Relaxed point defects in Tb2Ir2Hg (C2/c)

Each is one defect in a periodic cell, named by the atoms that it adds and removes. Nearby atoms may have rearranged, and its site needn't be the most stable one. Unless it was free, the lattice is the bulk crystal's, which may come from another functional.

One Tb vacancy (Hg12Ir24Tb23), relaxed in r2SCAN:
59
Lattice="-10.1031 0 0.231 7.59 8.0988 -8.0256 7.59 -8.0988 -8.0256" pbc="T T T"
Hg 4.525 -1.744 -13.891
Hg 9.472 0.915 -13.937
Tb 7.712 -1.709 -13.174
Tb 2.849 0.894 -13.087
Ir 2.459 -1.794 -12.025
Ir 7.491 0.887 -11.992
Ir 2.419 3.553 -11.989
Ir 10.278 -0.883 -11.869
Ir 5.194 -3.535 -11.761
Ir 5.243 1.873 -11.708
Tb 9.901 -3.567 -10.856
Tb 9.942 1.799 -10.865
Tb 4.886 -0.866 -10.713
Tb 4.911 4.527 -10.721
Hg 8.206 4.419 -10.059
Hg 8.231 -0.935 -9.996
Hg 3.132 -3.64 -9.912
Hg 3.17 1.756 -9.899
Tb 6.48 -3.554 -9.17
Tb 6.53 1.82 -9.163
Tb 1.452 -0.882 -9.056
Tb 1.434 4.504 -9.052
Tb 1.324 -6.311 -8.953
Ir 6.131 -6.178 -8.184
Ir 6.196 4.545 -8.151
Ir 6.185 -0.856 -8.12
Ir 1.107 -3.563 -8.048
Ir 1.158 1.825 -8.013
Ir 1.188 7.168 -8.028
Ir 3.892 -7.222 -7.807
Ir 3.928 -1.836 -7.805
Ir 3.939 3.563 -7.792
Ir -1.045 6.133 -7.76
Ir -1.195 -4.468 -7.741
Ir -1.093 0.85 -7.66
Tb 3.602 -4.527 -6.794
Tb 3.623 0.877 -6.764
Tb 3.633 6.287 -6.788
Tb -1.416 -1.84 -6.683
Tb -1.388 3.582 -6.683
Hg 1.883 -1.78 -5.951
Hg 1.909 3.649 -5.924
Hg -3.121 -4.506 -5.825
Hg -3.141 0.938 -5.8
Tb 0.1 -4.633 -5.171
Tb 0.17 0.883 -5.057
Tb -4.85 -1.826 -4.975
Tb -4.849 3.594 -4.992
Ir -0.131 -1.864 -4.076
Ir -0.136 3.599 -4.089
Ir 2.662 -3.596 -3.89
Ir -5.201 0.868 -3.95
Ir 2.648 1.823 -3.808
Ir -2.355 -0.854 -3.712
Tb 2.362 -0.918 -2.861
Tb -2.726 1.842 -2.675
Hg -4.399 -0.934 -1.877
Hg 0.624 1.752 -1.925
Tb -1.003 -0.823 -1.085
